Relaxed point defects in La2CdNiO6 (P21/c)

Each is one defect in a periodic cell, named by the atoms that it adds and removes. Nearby atoms may have rearranged, and its site needn't be the most stable one. Unless it was free, the lattice is the bulk crystal's, which may come from another functional.

O in place of one Ni atom (Cd8La16Ni7O49, charge -1, atomic moments summing to 0.9 μB), loosely relaxed in r2SCAN:
80
Lattice="-11.1789 0 -0.0473 -5.5341 5.7174 7.9233 5.5341 5.7174 -7.9233" pbc="T T T"
Cd -0.128 5.676 -7.875
La 2.788 5.459 -6.034
O -6.122 5.742 -6.035
La -3.018 5.418 -5.824
O -0.609 5.891 -5.741
O -4.389 3.894 -4.352
O 1.057 4.202 -4.444
O 1.526 6.789 -4.374
O -3.892 6.864 -4.236
Ni 0.022 5.722 -3.966
O -7.011 4.613 -3.588
O -1.482 4.636 -3.55
O -5.812 5.416 -3.586
O -6.823 7.555 -3.599
O -0.969 7.257 -3.51
O -5.344 5.51 -2.213
O 0.595 5.56 -2.165
La -2.797 6.031 -2.086
La -8.297 6.147 -2.064
La -5.659 8.878 -2.091
La -5.516 2.985 -2.011
O -3.203 2.687 -1.858
La -0.125 3.187 -1.892
La -0.147 8.825 -1.938
O -8.985 2.636 -1.83
O -9.009 8.438 -1.805
O -3.266 8.446 -1.84
O -7.337 10.08 -0.558
O -7.481 4.452 -0.537
O -6.869 7.491 -0.475
O -6.841 1.833 -0.419
O -1.808 4.451 -0.42
O -1.339 7.427 -0.367
O -1.74 10.076 -0.414
O -1.292 1.791 -0.306
Cd -11.142 5.718 -0.068
Ni -8.395 2.872 -0.034
Ni -2.795 2.868 -0.036
Ni -8.372 8.596 -0.039
Ni -2.811 8.558 -0.04
Cd -5.729 5.649 0.13
O -4.376 3.924 0.208
O -3.832 1.291 0.326
O -3.903 6.997 0.307
O -4.277 9.688 0.277
O -9.32 1.298 0.444
O -9.971 3.849 0.397
O -9.413 7.083 0.425
O -9.846 9.675 0.372
O -7.756 3.12 1.714
O -7.732 8.793 1.716
O -2.35 3.031 1.781
O -2.336 8.693 1.818
La -5.459 2.52 1.914
La -8.602 5.4 1.93
La -2.753 5.477 1.884
La -5.423 8.339 1.902
La -11.13 8.391 1.966
La -11.161 2.344 2.126
O -11.579 5.96 2.099
O -6.305 6.031 2.228
O -4.607 4.241 3.305
O -4.098 6.792 3.445
O -10.194 4.156 3.586
O -9.567 6.718 3.676
Cd -8.265 2.905 3.875
Ni -5.572 5.724 3.934
Ni -11.164 5.759 3.921
Cd -8.154 8.433 3.858
Cd -2.92 3.026 3.986
Cd -2.845 8.533 3.996
O -12.753 4.801 4.18
O -12.15 7.363 4.288
O -7.044 4.632 4.409
O -6.512 7.204 4.584
O -4.877 5.438 5.676
O -10.744 5.64 5.761
La -13.787 6.019 5.934
La -8.336 5.948 5.963
Cd -5.446 5.761 7.775

O in place of one Ni atom (Cd8La16Ni7O49, charge -3, atomic moments summing to 0.9 μB), loosely relaxed in r2SCAN:
80
Lattice="-11.1789 0 -0.0473 -5.5341 5.7174 7.9233 5.5341 5.7174 -7.9233" pbc="T T T"
Cd -0.19 5.663 -7.824
O -5.871 5.524 -6.102
La 2.857 5.415 -5.941
La -3.143 5.375 -5.716
O -0.729 5.973 -5.712
O 0.941 4.216 -4.548
O 1.499 6.793 -4.435
O -4.359 3.87 -4.261
O -6.815 6.546 -4.297
O -3.97 6.95 -4.21
Ni -0.008 5.725 -3.966
O -7.212 4.277 -3.762
O -6.825 7.834 -3.665
O -1.523 4.666 -3.515
O -0.942 7.234 -3.398
La -8.064 5.991 -2.262
La -5.562 3.328 -2.183
O 0.718 5.455 -2.22
La -2.996 5.98 -2.036
La -5.452 8.759 -1.965
La -0.218 3.222 -1.873
O -5.297 5.71 -1.923
O -3.147 2.695 -1.817
O -9.083 8.224 -1.768
O -3.101 8.459 -1.834
La -0.207 8.797 -1.828
O -9.128 2.484 -1.739
O -7.314 9.984 -0.664
O -7.501 4.384 -0.623
O -6.809 1.856 -0.481
O -1.764 4.475 -0.356
O -6.9 7.47 -0.448
O -1.702 10.144 -0.316
O -1.206 1.784 -0.194
O -1.295 7.446 -0.17
Cd -11.023 5.799 -0.15
Ni -8.393 2.848 -0.036
Ni -2.761 2.855 0.016
Ni -8.378 8.564 -0.042
Ni -2.776 8.573 0.012
O -4.289 3.927 0.213
Cd -5.763 5.601 0.204
O -4.283 9.706 0.192
O -3.88 7.052 0.283
O -3.782 1.247 0.351
O -9.959 3.855 0.413
O -9.878 9.66 0.356
O -9.292 1.305 0.559
O -9.43 7.159 0.615
O -7.674 3.197 1.676
O -7.681 8.866 1.69
La -5.392 2.508 1.831
O -2.345 3.04 1.844
O -2.447 8.681 1.836
La -2.666 5.488 1.861
La -5.406 8.331 1.852
La -8.664 5.405 1.985
La -11.114 2.388 2.053
O -11.47 5.945 2.099
La -11.205 8.471 2.086
O -6.379 6.092 2.261
O -4.661 4.302 3.154
O -4.122 6.783 3.376
O -10.171 4.085 3.585
Cd -8.159 2.864 3.831
O -9.515 6.622 3.832
Cd -8.123 8.376 3.836
Ni -11.151 5.696 3.939
Ni -5.574 5.714 3.931
Cd -3.118 3.126 4.093
O -12.811 4.807 4.052
Cd -2.992 8.483 4.075
O -12.109 7.295 4.28
O -7.023 4.633 4.481
O -6.494 7.159 4.673
O -4.738 5.312 5.586
O -10.795 5.469 5.791
La -13.622 6.016 5.897
La -8.401 5.969 6.024
Cd -16.509 5.807 7.601

La in place of one O atom (Cd8La17Ni8O47, charge +3), loosely relaxed in r2SCAN:
80
Lattice="-11.1789 0 -0.0473 -5.5341 5.7174 7.9233 5.5341 5.7174 -7.9233" pbc="T T T"
La -2.665 5.544 -5.906
La 2.395 5.568 -5.939
O -0.347 6.012 -5.798
O -6.429 6.309 -5.733
O -4.805 4.215 -4.702
O -4.174 6.846 -4.59
O 0.933 4.189 -4.379
O 1.503 6.84 -4.198
Cd -2.989 2.941 -4.059
Cd -2.742 8.486 -4.063
Ni -5.666 5.822 -4.027
Ni -0.015 5.798 -3.961
Cd -8.406 2.94 -3.936
Cd -8.427 8.575 -3.932
O -1.631 4.768 -3.767
O -7.16 4.722 -3.53
O -0.981 7.323 -3.522
O -6.58 7.338 -3.394
O -4.903 5.552 -2.352
La -0.269 3.285 -2.303
O 0.448 5.556 -2.151
La -5.712 3.203 -1.991
La -8.346 6.117 -1.954
O -3.344 2.695 -1.918
La -2.625 6.09 -1.928
La -5.489 8.853 -1.851
La -0.089 8.958 -1.945
O -9.201 2.387 -1.772
O -3.114 8.503 -1.835
O -8.927 8.562 -1.785
O -6.994 1.678 -0.656
O -1.416 1.779 -0.472
O -1.79 4.416 -0.498
O -7.335 4.603 -0.457
O -7.271 10.162 -0.465
O -1.703 10.183 -0.445
La -10.619 0.971 -0.259
O -6.872 7.614 -0.289
Cd -5.554 5.833 -0.222
O -1.173 7.522 -0.221
Cd -5.586 0.113 -0.087
Ni -8.424 2.697 -0.077
Ni -2.871 2.914 -0.097
Cd -11.065 5.486 -0.052
Ni -2.714 8.642 -0.002
Ni -8.36 8.724 -0.012
O -4.356 4.017 0.198
O -9.738 10.13 0.19
O -3.801 7.124 0.318
O -4.271 9.715 0.328
O -3.923 1.448 0.386
O -10.06 3.463 0.421
O -9.379 6.992 0.437
Cd -11.618 10.19 1.278
O -7.756 2.824 1.688
O -2.505 3.115 1.783
La -2.95 5.501 1.849
O -2.175 8.842 1.823
O -7.847 8.899 1.78
La -8.186 5.292 1.86
La -5.513 8.281 1.913
La -5.409 2.76 1.999
O -5.867 5.776 2.036
O -11.636 5.494 2.133
La -11 7.701 2.076
La -11.378 2.944 2.343
O -3.997 6.874 3.528
O -4.396 4.292 3.61
O -9.508 6.653 3.565
O -9.903 4.165 3.671
Ni -5.505 5.778 3.883
Ni -11.021 5.597 3.981
O -6.983 4.633 4.147
O -6.621 7.321 4.129
O -12.419 4.41 4.309
O -12.14 7.168 4.253
La -13.722 5.838 5.649
O -10.55 5.554 5.745
O -5.152 5.703 5.728
La -8.205 5.972 5.793

La in place of one O atom (Cd8La17Ni8O47, charge +5, atomic moments summing to 1.9 μB), loosely relaxed in r2SCAN:
80
Lattice="-11.1789 0 -0.0473 -5.5341 5.7174 7.9233 5.5341 5.7174 -7.9233" pbc="T T T"
La 2.419 5.593 -5.962
La -2.659 5.475 -5.892
O -0.363 6.048 -5.791
O -6.377 6.305 -5.748
O -4.807 4.177 -4.675
O -4.126 6.828 -4.582
O 0.939 4.205 -4.394
O 1.512 6.83 -4.186
Cd -2.975 2.937 -4.073
Ni -5.649 5.81 -4.028
Ni -0.017 5.799 -3.969
Cd -8.401 2.958 -3.949
Cd -8.418 8.565 -3.935
O -1.621 4.753 -3.77
O -7.144 4.732 -3.554
O -0.982 7.331 -3.535
O -6.559 7.333 -3.414
La -0.275 3.252 -2.332
O -4.923 5.494 -2.342
O 0.431 5.538 -2.154
La -5.649 3.153 -2.065
La -8.376 6.125 -2.021
O -3.32 2.706 -1.926
La -2.628 6.105 -1.949
La -0.105 8.955 -1.941
O -9.125 2.484 -1.783
O -8.939 8.536 -1.79
O -3.085 8.526 -1.843
La -5.477 8.844 -1.849
O -7.377 4.476 -0.559
O -1.416 1.789 -0.458
O -1.794 4.418 -0.488
O -7.25 10.104 -0.498
O -7.25 1.547 -0.42
O -1.675 10.191 -0.426
O -6.893 7.537 -0.316
La -10.636 0.964 -0.249
Cd -5.563 5.793 -0.239
O -1.18 7.508 -0.221
Cd -5.617 0.092 -0.052
Ni -2.877 2.912 -0.101
Ni -8.342 2.953 -0.115
Cd -11.068 5.476 -0.054
Ni -2.703 8.647 -0.007
Ni -8.357 8.684 -0.025
O -4.373 3.99 0.182
O -9.712 10.106 0.181
O -3.953 1.447 0.343
O -3.809 7.135 0.294
O -4.249 9.735 0.31
O -10.057 3.364 0.375
O -9.403 6.981 0.443
Cd -11.588 10.165 1.299
O -7.747 3.107 1.661
O -2.526 3.096 1.783
La -2.96 5.491 1.827
O -7.832 8.835 1.761
O -2.181 8.843 1.822
La -5.466 8.299 1.896
La -5.396 2.781 2.034
La -8.131 5.507 2.006
O -5.794 5.757 2.02
O -11.628 5.464 2.139
La -11.061 7.681 2.065
La -11.36 2.941 2.381
O -3.988 6.882 3.543
O -9.556 6.693 3.62
O -9.9 4.187 3.734
O -4.369 4.304 3.67
Cd -8.267 2.786 3.831
Ni -5.49 5.787 3.882
Ni -11.041 5.603 4.009
O -6.647 7.296 4.062
O -6.97 4.649 4.173
O -12.419 4.395 4.317
O -12.174 7.156 4.274
La -13.767 5.785 5.616
O -5.166 5.775 5.723
O -10.612 5.61 5.782
La -8.241 5.957 5.845

La in place of one O atom (Cd8La17Ni8O47, charge +4, atomic moments summing to 0.9 μB), loosely relaxed in r2SCAN:
80
Lattice="-11.1789 0 -0.0473 -5.5341 5.7174 7.9233 5.5341 5.7174 -7.9233" pbc="T T T"
La -2.666 5.503 -5.87
La 2.415 5.567 -5.935
O -0.359 6.017 -5.796
O -6.381 6.316 -5.75
O -4.795 4.201 -4.673
O -4.149 6.841 -4.557
O 0.935 4.195 -4.381
O 1.5 6.841 -4.198
Cd -2.732 8.497 -4.074
Ni -5.664 5.826 -4.025
Ni -0.019 5.799 -3.964
Cd -8.414 2.94 -3.936
Cd -8.432 8.582 -3.932
O -1.632 4.761 -3.763
O -7.17 4.734 -3.57
O -0.988 7.322 -3.526
O -6.583 7.344 -3.418
La -0.281 3.287 -2.311
O -4.948 5.545 -2.328
O 0.446 5.559 -2.159
La -5.676 3.172 -2.043
La -8.358 6.121 -1.99
O -3.319 2.7 -1.921
La -2.648 6.094 -1.933
La -5.484 8.841 -1.854
La -0.099 8.95 -1.941
O -9.183 2.405 -1.753
O -8.935 8.55 -1.782
O -3.098 8.519 -1.838
O -7.01 1.69 -0.626
O -1.391 1.804 -0.454
O -1.8 4.426 -0.486
O -7.414 4.527 -0.497
O -7.264 10.143 -0.479
O -1.683 10.189 -0.429
La -10.624 0.95 -0.268
O -6.881 7.583 -0.307
Cd -5.591 5.789 -0.207
O -1.18 7.51 -0.221
Cd -5.597 0.106 -0.071
Ni -8.356 2.848 -0.11
Ni -2.868 2.912 -0.098
Cd -11.066 5.494 -0.061
Ni -2.71 8.644 -0.002
Ni -8.36 8.706 -0.014
O -4.363 3.993 0.186
O -9.722 10.116 0.199
O -3.817 7.128 0.297
O -4.258 9.725 0.323
O -3.906 1.428 0.363
O -10.033 3.49 0.422
O -9.383 7.002 0.444
Cd -11.602 10.175 1.3
O -7.744 2.904 1.673
O -2.515 3.108 1.78
La -2.954 5.502 1.834
O -2.18 8.834 1.824
O -7.833 8.871 1.772
La -8.197 5.354 1.925
La -5.489 8.286 1.905
La -5.399 2.751 2.001
O -5.874 5.774 2.034
O -11.634 5.483 2.134
La -11.027 7.692 2.071
La -11.372 2.953 2.342
O -3.997 6.87 3.524
O -4.4 4.293 3.613
O -9.527 6.661 3.589
O -9.904 4.169 3.689
Ni -5.505 5.779 3.883
Cd -8.504 8.632 3.853
Ni -11.029 5.594 3.989
O -6.622 7.313 4.125
O -6.988 4.648 4.172
O -12.42 4.401 4.305
O -12.155 7.161 4.25
La -13.713 5.827 5.639
O -5.141 5.724 5.723
O -10.578 5.563 5.757
La -8.227 5.961 5.83

La in place of one Cd atom (Cd7La17Ni8O48, charge +1), loosely relaxed in r2SCAN:
80
Lattice="-11.1789 0 -0.0473 -5.5341 5.7174 7.9233 5.5341 5.7174 -7.9233" pbc="T T T"
La 2.603 5.432 -5.914
La -2.821 5.45 -5.901
O -0.503 5.875 -5.785
O -6.179 5.899 -5.748
O -4.612 4.175 -4.413
O 0.982 4.164 -4.368
O -4.12 6.802 -4.361
O 1.473 6.808 -4.307
Ni -5.637 5.731 -3.979
Ni -0.032 5.724 -3.973
O -7.153 4.656 -3.624
O -1.558 4.66 -3.633
O -1.073 7.248 -3.591
O -6.644 7.279 -3.554
O -5.107 5.572 -2.182
O 0.478 5.597 -2.165
La -0.055 8.746 -2.069
La -5.668 3.164 -2.02
La -0.075 3.188 -2.034
La -8.335 6.003 -2.005
La -2.775 5.996 -1.985
La -5.676 8.832 -1.981
O -8.92 2.683 -1.838
O -3.337 2.69 -1.835
O -8.906 8.404 -1.825
O -3.335 8.403 -1.82
O -7.374 4.415 -0.462
O -1.782 4.414 -0.458
O -7.361 10.123 -0.455
O -1.817 10.088 -0.46
O -6.852 1.801 -0.407
O -1.319 1.825 -0.407
O -6.859 7.503 -0.375
O -1.278 7.505 -0.392
La -11.175 0.001 -0.05
Ni -8.368 2.867 -0.03
Ni -2.805 2.87 -0.036
Cd -11.175 5.716 -0.049
Cd -5.588 5.716 -0.023
Ni -8.369 8.564 -0.013
Ni -2.806 8.566 -0.019
O -9.898 3.924 0.341
O -4.317 3.929 0.321
O -9.352 1.341 0.406
O -3.811 1.31 0.405
O -9.393 7.02 0.409
O -3.805 7.021 0.412
O -9.854 9.61 0.358
O -4.319 9.634 0.359
O -7.839 3.032 1.771
O -2.269 3.031 1.776
O -7.834 8.744 1.784
O -2.25 8.75 1.788
La -5.498 2.601 1.929
La -8.401 5.441 1.934
La -11.117 2.683 2.016
La -2.85 5.43 1.952
La -11.09 8.245 1.985
La -5.506 8.267 1.972
O -11.658 5.835 2.114
O -6.071 5.864 2.132
O -10.102 4.184 3.538
O -4.534 4.155 3.502
O -9.617 6.772 3.584
O -4.022 6.777 3.573
Cd -8.355 2.857 3.936
Ni -11.143 5.708 3.921
Ni -5.538 5.703 3.928
Cd -13.944 8.574 3.913
Cd -8.354 8.575 3.935
Cd -2.768 2.858 3.961
O -12.648 4.624 4.256
O -7.057 4.632 4.311
O -12.157 7.267 4.318
O -6.563 7.258 4.366
O -4.996 5.531 5.697
O -10.671 5.555 5.733
La -13.78 6.004 5.865
La -8.354 5.985 5.852
Cd -11.12 5.717 7.897

La in place of one Ni atom (Cd8La17Ni7O48, charge -1), relaxed in r2SCAN:
80
Lattice="-11.1789 0 -0.0473 -5.5341 5.7174 7.9233 5.5341 5.7174 -7.9233" pbc="T T T"
La -2.787 5.403 -6.074
O -6.498 6.17 -6.048
La 2.524 5.4 -5.946
O -0.451 5.877 -5.795
O -4.427 3.954 -4.757
O -3.843 6.934 -4.634
O 0.881 4.099 -4.35
O 1.504 6.765 -4.257
La -5.616 5.714 -3.979
Ni -0.042 5.718 -3.973
O -1.594 4.688 -3.688
O -0.974 7.329 -3.593
O -7.49 4.576 -3.485
O -6.804 7.487 -3.232
O 0.372 5.561 -2.149
La -0.048 3.125 -2.05
La -2.572 6.027 -1.961
La -0.087 8.894 -1.983
La -5.692 8.974 -1.953
La -5.673 2.981 -1.877
O -4.724 5.237 -1.931
La -8.464 6.037 -1.934
O -8.921 2.609 -1.825
O -3.344 2.659 -1.808
O -3.356 8.356 -1.81
O -8.985 8.492 -1.805
O -1.281 1.845 -0.502
O -7.326 4.386 -0.487
O -1.807 10.1 -0.511
O -1.776 4.396 -0.41
O -6.858 7.486 -0.366
O -1.259 7.518 -0.354
O -7.364 10.141 -0.427
O -6.907 1.726 -0.319
Cd -5.559 0.014 -0.031
Cd -0.053 0.01 0.006
Ni -8.378 2.862 -0.045
Ni -2.789 2.854 -0.004
Cd -5.542 5.696 -0.026
Cd -0.023 5.699 0.02
Ni -8.383 8.576 -0.036
Ni -2.796 8.572 -0.013
O -9.851 3.992 0.239
O -4.33 9.628 0.331
O -9.907 9.666 0.296
O -9.431 1.326 0.37
O -3.803 1.313 0.401
O -9.404 7.014 0.357
O -4.297 3.865 0.489
O -3.78 7.038 0.482
O -7.837 3.125 1.737
O -7.784 8.66 1.733
La -11.065 2.704 1.809
O -2.23 3.049 1.795
O -2.244 8.782 1.778
La -8.361 5.468 1.936
La -11.083 8.188 1.878
La -5.541 2.59 2.029
La -2.87 5.401 1.988
La -5.504 8.251 1.952
O -11.683 5.784 2.12
O -6.018 5.827 2.129
O -9.595 6.709 3.536
O -10.186 4.14 3.561
O -4.557 4.153 3.602
O -4.03 6.748 3.627
Ni -11.151 5.725 3.928
Cd -8.335 8.545 3.937
Cd -2.795 8.502 3.937
Cd -8.34 2.924 3.955
Cd -2.783 2.891 3.964
Ni -5.564 5.714 3.951
O -12.708 4.738 4.32
O -7.097 4.678 4.272
O -12.115 7.315 4.293
O -6.569 7.276 4.303
O -10.62 5.671 5.739
O -5.112 5.602 5.772
La -13.948 5.972 5.923
La -8.247 6.027 5.918

Cd in place of one O atom (Cd9La16Ni8O47, charge +2), loosely relaxed in r2SCAN:
80
Lattice="-11.1789 0 -0.0473 -5.5341 5.7174 7.9233 5.5341 5.7174 -7.9233" pbc="T T T"
Cd -6.185 4.891 -6.203
La -2.828 5.45 -5.945
La 2.189 5.508 -5.867
O -0.459 5.911 -5.768
O -4.734 4.138 -4.473
O -4.159 6.805 -4.463
O 0.897 4.147 -4.326
O 1.392 6.867 -4.183
Cd -8.388 2.88 -4.017
Cd -2.845 2.854 -3.953
Ni -5.654 5.783 -3.992
Cd -2.798 8.533 -3.962
Ni -0.101 5.749 -3.912
O -7.235 4.779 -3.709
O -6.618 7.343 -3.669
O -1.632 4.686 -3.62
O -1.104 7.25 -3.481
La -0.11 3.198 -2.059
O 0.443 5.581 -2.14
O -5.072 5.651 -2.08
La -5.682 3.235 -2.035
La -8.357 6.031 -2
La -5.62 8.782 -1.987
La -2.772 6.028 -1.91
La -0.073 8.809 -1.915
O -8.951 2.655 -1.848
O -3.383 2.687 -1.834
O -8.91 8.415 -1.8
O -3.229 8.493 -1.743
O -1.321 1.798 -0.451
O -7.378 4.405 -0.469
O -6.86 1.818 -0.448
O -1.801 4.399 -0.429
O -7.432 10.15 -0.384
O -6.883 7.546 -0.336
O -1.684 10.232 -0.319
O -1.236 7.519 -0.226
Ni -8.387 2.852 -0.055
Ni -2.825 2.854 -0.029
Cd -5.583 5.75 0.001
Cd -0.006 5.652 -0.022
Ni -8.42 8.587 0.005
Ni -2.723 8.65 0.078
O -9.888 3.911 0.323
O -4.297 3.958 0.337
O -3.895 1.351 0.393
O -9.383 6.965 0.379
O -10.039 9.674 0.375
O -4.308 9.683 0.424
O -9.362 1.319 0.461
O -3.769 7.109 0.478
O -2.286 2.941 1.777
O -7.859 2.996 1.761
O -7.935 8.722 1.818
La -5.541 2.666 1.925
La -8.374 5.345 1.934
La -2.846 5.405 1.934
O -2.096 8.925 1.852
La -11.098 2.693 1.986
La -10.929 7.899 2.023
La -5.566 8.255 1.985
O -11.593 5.603 2.128
O -6.095 5.854 2.122
O -4.477 4.202 3.38
O -4.017 6.816 3.507
O -10.077 4.091 3.6
O -9.547 6.661 3.612
Ni -5.504 5.69 3.894
Cd -2.789 2.882 3.982
Ni -11.097 5.609 3.962
O -12.602 4.569 4.309
O -6.997 4.595 4.327
O -12.104 7.225 4.28
O -6.542 7.227 4.387
O -4.821 5.402 5.58
O -10.632 5.485 5.756
La -13.718 6 5.834
La -8.295 5.96 5.918
Cd -5.34 6.022 7.492
Cd -11.184 5.733 7.859

Cd in place of one O atom (Cd9La16Ni8O47, charge +4), loosely relaxed in r2SCAN:
80
Lattice="-11.1789 0 -0.0473 -5.5341 5.7174 7.9233 5.5341 5.7174 -7.9233" pbc="T T T"
Cd -6.249 4.735 -6.21
La -2.818 5.452 -5.955
La 2.149 5.509 -5.9
O -0.452 5.949 -5.765
O -4.782 4.232 -4.572
O 0.886 4.155 -4.337
O -4.157 6.783 -4.345
O 1.395 6.882 -4.173
Cd -2.865 2.867 -3.986
O -7.268 4.932 -4.007
Cd -2.776 8.526 -4.007
Cd -8.397 8.594 -3.963
Cd -8.396 2.931 -3.947
Ni -5.621 5.808 -3.864
Ni -0.1 5.751 -3.914
O -1.645 4.691 -3.646
O -1.099 7.246 -3.462
O -6.559 7.332 -3.549
O -5.081 5.471 -2.189
O 0.433 5.55 -2.151
La -0.176 3.159 -2.082
La -8.381 6.03 -2.025
La -5.591 2.98 -1.945
La -2.704 6.043 -1.905
La -0.086 8.828 -1.895
La -5.576 8.856 -1.924
O -9.045 2.597 -1.808
O -3.265 2.658 -1.847
O -8.933 8.4 -1.802
O -3.167 8.548 -1.767
O -7.34 4.333 -0.617
O -6.96 1.734 -0.475
Cd -10.913 0.322 -0.403
O -1.766 4.387 -0.418
O -6.874 7.549 -0.354
O -7.47 10.159 -0.386
O -1.295 1.784 -0.327
O -1.251 7.5 -0.217
O -1.696 10.26 -0.216
Cd -5.628 5.721 -0.079
Ni -8.398 2.861 -0.05
Ni -2.811 2.862 -0.021
Cd 0.016 5.651 -0.038
Ni -8.427 8.581 -0.002
Ni -2.746 8.632 0.075
O -4.301 3.983 0.262
O -3.947 1.395 0.361
O -9.814 3.995 0.378
O -9.365 6.951 0.359
O -3.813 7.085 0.357
O -10.052 9.649 0.362
O -4.34 9.668 0.383
O -9.447 1.424 0.646
O -7.783 3.064 1.732
O -2.338 2.991 1.803
O -7.925 8.722 1.804
La -2.859 5.463 1.915
O -2.18 8.802 1.869
La -5.491 2.712 1.976
La -11.127 2.85 1.984
La -8.331 5.403 1.975
La -10.944 7.811 2.007
La -5.554 8.231 1.971
O -11.592 5.528 2.134
O -6.016 5.825 2.085
O -4.42 4.235 3.429
O -4.02 6.837 3.528
O -10.03 4.124 3.649
O -9.567 6.698 3.623
Ni -5.5 5.698 3.89
Ni -11.088 5.621 3.978
O -6.98 4.587 4.29
O -12.134 7.229 4.265
O -6.578 7.212 4.341
O -12.536 4.52 4.351
O -4.903 5.437 5.615
O -10.613 5.601 5.773
La -13.76 5.958 5.762
La -8.245 5.934 5.916
Cd -11.226 5.726 7.873

Cd in place of one O atom (Cd9La16Ni8O47, charge +3, atomic moments summing to 0.9 μB), loosely relaxed in r2SCAN:
80
Lattice="-11.1789 0 -0.0473 -5.5341 5.7174 7.9233 5.5341 5.7174 -7.9233" pbc="T T T"
Cd -6.209 4.777 -6.188
La -2.807 5.458 -5.956
La 2.161 5.505 -5.877
O -0.451 5.923 -5.77
O -4.757 4.195 -4.55
O -4.205 6.828 -4.502
O 0.886 4.149 -4.329
O 1.387 6.874 -4.179
Cd -8.392 2.9 -3.989
Cd -2.858 2.865 -3.968
Cd -2.795 8.52 -3.982
Ni -0.107 5.749 -3.914
Ni -5.638 5.825 -3.91
O -7.261 4.852 -3.849
O -1.646 4.691 -3.632
O -6.607 7.354 -3.62
O -1.112 7.244 -3.473
La -0.131 3.177 -2.065
O -5.04 5.557 -2.116
O 0.43 5.566 -2.147
La -5.637 3.144 -2.004
La -8.375 6.026 -2.013
La -5.6 8.823 -1.962
La -2.731 6.031 -1.889
La -0.082 8.813 -1.918
O -8.98 2.644 -1.839
O -3.327 2.666 -1.835
O -8.927 8.406 -1.797
O -3.198 8.517 -1.751
O -6.89 1.793 -0.464
O -7.358 4.38 -0.522
Cd 0.213 0.289 -0.391
O -1.292 1.792 -0.372
O -1.781 4.389 -0.411
O -7.454 10.159 -0.384
O -6.881 7.555 -0.345
O -1.689 10.257 -0.253
O -1.237 7.514 -0.214
Ni -8.388 2.856 -0.059
Ni -2.815 2.851 -0.014
Cd -5.599 5.743 -0.034
Cd 0.008 5.652 -0.032
Ni -8.425 8.587 0.002
Ni -2.731 8.641 0.084
O -9.853 3.946 0.337
O -4.294 3.963 0.307
O -3.907 1.363 0.389
O -9.369 6.956 0.376
O -3.783 7.1 0.43
O -10.056 9.654 0.363
O -4.323 9.673 0.41
O -9.39 1.349 0.512
O -7.831 3.012 1.748
O -2.312 2.957 1.799
O -7.934 8.726 1.812
La -5.52 2.687 1.94
La -8.338 5.356 1.948
La -2.859 5.422 1.931
O -2.135 8.872 1.864
La -11.112 2.784 1.971
La -10.933 7.846 2.018
La -5.567 8.244 1.982
O -11.588 5.556 2.13
O -6.059 5.844 2.108
O -4.46 4.217 3.398
O -4.018 6.825 3.519
O -10.055 4.104 3.625
O -9.548 6.67 3.613
Ni -5.503 5.695 3.896
Cd -13.964 2.887 3.954
Ni -11.09 5.611 3.971
O -12.578 4.556 4.332
O -6.994 4.592 4.31
O -12.109 7.228 4.266
O -6.561 7.221 4.373
O -4.856 5.417 5.597
O -10.62 5.531 5.764
La -13.741 5.994 5.811
La -8.276 5.95 5.916
Cd -11.197 5.735 7.861

Cd in place of one La atom (Cd9La15Ni8O48, charge -1), loosely relaxed in r2SCAN:
80
Lattice="-11.1789 0 -0.0473 -5.5341 5.7174 7.9233 5.5341 5.7174 -7.9233" pbc="T T T"
Cd -0.101 5.705 -7.922
La -2.947 5.445 -5.995
La 2.714 5.476 -5.963
O -6.102 5.87 -5.818
O -0.653 5.934 -5.772
O 0.991 4.217 -4.501
O 1.4 6.849 -4.489
O -4.639 4.144 -4.371
O -4.044 6.762 -4.355
Cd -2.797 2.868 -3.993
Ni -0.02 5.732 -3.988
Ni -5.604 5.755 -3.996
Cd -2.786 8.558 -3.991
Cd 2.747 2.945 -3.935
Cd -8.416 8.481 -3.93
O -6.5 7.374 -3.692
O -7.172 4.767 -3.602
O -1.497 4.629 -3.533
O -1.04 7.246 -3.47
O 0.622 5.526 -2.224
O -5.067 5.618 -2.192
La -5.68 3.207 -2.046
La -0.068 3.154 -1.973
Cd -8.34 5.932 -2.026
La -2.737 5.994 -1.96
La -5.664 8.817 -1.99
La -0.029 8.836 -1.97
O -8.93 2.648 -1.846
O -3.318 2.73 -1.83
O -8.879 8.182 -1.775
O -3.304 8.415 -1.814
O -7.431 4.452 -0.514
O -7.403 10.116 -0.527
O -6.851 1.831 -0.434
O -1.293 1.778 -0.379
O -1.737 4.418 -0.387
O -1.769 10.136 -0.432
O -1.25 7.507 -0.345
O -6.771 7.593 -0.239
Ni -8.393 2.873 -0.057
Cd -11.058 5.758 -0.119
Ni -2.799 2.86 -0.02
Cd -5.644 5.724 -0.044
Ni -8.366 8.557 0
Ni -2.784 8.583 -0.007
O -9.923 3.9 0.323
O -4.308 3.957 0.318
O -9.919 9.617 0.297
O -4.303 9.658 0.335
O -9.39 1.317 0.391
O -3.833 1.305 0.358
O -3.796 7.015 0.406
O -9.387 7.08 0.562
O -7.839 3.051 1.749
O -2.314 2.972 1.807
O -7.819 8.83 1.792
O -2.273 8.757 1.807
La -5.49 2.611 1.948
La -11.122 2.596 1.956
La -8.425 5.422 1.956
La -2.812 5.405 1.984
La -11.109 8.289 1.962
La -5.478 8.266 1.96
O -11.621 5.849 2.092
O -6.076 5.841 2.158
O -10.103 4.165 3.521
O -4.506 4.156 3.542
O -9.598 6.765 3.622
O -4.011 6.784 3.588
Ni -11.138 5.705 3.918
Ni -5.531 5.7 3.962
O -12.68 4.629 4.222
O -7.049 4.631 4.346
O -12.159 7.292 4.304
O -6.556 7.251 4.395
O -10.673 5.529 5.74
O -4.971 5.517 5.754
La -13.822 6.027 5.851
La -8.316 5.994 5.919
Cd -5.513 5.732 7.894
